Relaxed structures from a DFT study of C on Al's site in AlN (P63mc)

They can include metastable forms, forms that only their symmetry keeps from distorting, and reference structures, such as a clean host or a free molecule. Many lattices were held, and may come from another functional. Learned potentials proposed many of the starting structures, and made any amorphous part.

A supercell with the defect (79 Al, 1 C and 80 N atoms, charge +1), relaxed in r2SCAN:
160
Lattice="-12.4285 0 0 6.2142 -5.3817 9.9579 -1.5536 13.4542 0" pbc="T T T"
Al -12.436 1.73 0.013
Al -9.314 1.732 0.013
Al -6.208 1.802 0.003
Al -3.115 1.798 0.003
Al -10.874 4.466 0.005
Al -4.658 4.495 0.001
Al -1.544 4.464 0.001
Al -12.427 7.16 0.003
Al -6.219 7.178 -0.001
Al -10.931 9.891 0.016
Al -7.779 9.874 0.004
Al -4.651 9.871 0.002
Al -1.497 9.889 0.015
C -12.428 12.557 0.023
Al -9.364 12.594 0.013
Al -3.065 12.592 0.013
N -12.428 12.556 1.596
N -7.77 -0.89 1.894
N -4.661 -0.899 1.896
N -1.552 -0.892 1.894
N -9.317 1.785 1.894
N -6.213 1.797 1.902
N -3.109 1.795 1.901
N -0.005 1.784 1.894
N -10.874 4.479 1.903
N -7.772 4.48 1.895
N -4.66 4.487 1.899
N -1.551 4.479 1.9
N -9.327 7.18 1.896
N -6.216 7.176 1.899
N -3.1 7.18 1.896
N 0 7.17 1.903
N -10.883 9.865 1.898
N -7.772 9.868 1.899
N -4.657 9.866 1.898
N -1.546 9.865 1.897
Al -10.875 0.894 2.422
Al -10.876 11.662 2.421
Al -1.553 11.662 2.422
Al -7.759 0.901 2.497
Al -4.661 0.897 2.492
Al -1.563 0.9 2.497
Al -9.32 3.586 2.492
Al -6.214 3.594 2.495
Al -3.11 3.59 2.495
Al 0.001 3.585 2.49
Al -10.873 6.275 2.495
Al -7.774 6.277 2.481
Al -4.657 6.281 2.483
Al -1.554 6.275 2.495
Al -9.32 8.969 2.493
Al -6.215 8.972 2.483
Al -3.108 8.969 2.493
Al 0 8.957 2.497
Al -7.767 11.658 2.489
Al -4.662 11.657 2.488
N -9.343 -1.781 4.329
N 0.021 -1.779 4.33
N 1.555 0.873 4.33
N -6.217 -1.799 4.391
N -3.105 -1.799 4.391
N -7.765 0.896 4.389
N -4.661 0.896 4.391
N -1.558 0.897 4.389
N -9.318 3.585 4.394
N -6.214 3.595 4.402
N -3.112 3.591 4.398
N 0.002 3.582 4.388
N -7.773 6.277 4.381
N -4.656 6.281 4.382
N -1.556 6.279 4.399
N 1.557 6.279 4.399
N -9.321 8.971 4.398
N -6.215 8.973 4.381
N -3.108 8.971 4.398
N 0 8.966 4.389
Al -6.215 7.175 4.942
Al -7.774 -0.9 4.964
Al -4.661 -0.898 4.98
Al -1.548 -0.899 4.964
Al 1.554 -0.896 4.976
Al -9.324 1.787 4.966
Al -6.212 1.796 4.981
Al -3.111 1.797 4.985
Al 0.004 1.785 4.964
Al -7.768 4.492 4.989
Al -4.661 4.496 4.99
Al -1.553 4.481 4.983
Al 1.554 4.482 4.981
Al -9.316 7.173 4.989
Al -3.112 7.173 4.99
Al 0 7.172 4.987
Al -7.761 9.861 4.986
Al -4.668 9.861 4.986
Al -1.549 9.876 4.961
Al 1.549 9.875 4.961
N -6.215 7.174 6.828
N -6.195 -3.609 6.904
N -3.126 -3.609 6.904
N -0.001 -3.581 6.865
N 3.109 -3.583 6.864
N -7.766 -0.91 6.869
N -4.661 -0.902 6.88
N -1.556 -0.907 6.871
N 1.555 -0.895 6.87
N -6.214 1.795 6.88
N -3.111 1.802 6.886
N 0.004 1.788 6.867
N 3.108 1.796 6.872
N -7.761 4.51 6.907
N -4.668 4.512 6.909
N -1.555 4.485 6.883
N 1.555 4.484 6.882
N -9.298 7.168 6.909
N -3.13 7.169 6.909
N 0 7.173 6.892
Al -6.209 -1.807 7.467
Al -3.113 -1.807 7.466
Al 0 -1.791 7.469
Al 3.107 -1.794 7.469
Al -7.767 0.889 7.461
Al -4.662 0.893 7.469
Al -1.556 0.895 7.461
Al 1.556 0.901 7.47
Al -6.214 3.584 7.471
Al -3.114 3.6 7.472
Al 0 3.585 7.465
Al 3.113 3.596 7.467
Al -7.717 6.308 7.479
Al -4.712 6.309 7.479
Al -1.562 6.277 7.472
Al 1.562 6.276 7.472
Al -6.214 8.909 7.477
Al -3.102 8.973 7.466
Al -0.001 8.974 7.461
Al 3.102 8.972 7.465
N -1.545 -4.48 9.363
N 1.552 -4.483 9.363
N 4.652 -4.482 9.363
N -6.192 -1.852 9.372
N -3.129 -1.851 9.37
N 0 -1.787 9.366
N 3.107 -1.794 9.366
N -4.661 0.883 9.37
N -1.567 0.898 9.365
N 1.561 0.914 9.368
N 4.667 0.882 9.364
N -6.214 3.577 9.369
N -3.145 3.636 9.374
N -0.002 3.598 9.369
N 3.145 3.634 9.371
N -1.599 6.289 9.375
N 1.598 6.287 9.375
N -4.661 -4.785 9.459
N -7.511 6.427 9.46
N -4.918 6.428 9.46
Al -1.567 -0.91 9.955
Al -3.122 1.809 9.955
Al 3.125 1.808 9.956
Al 0 7.178 9.954
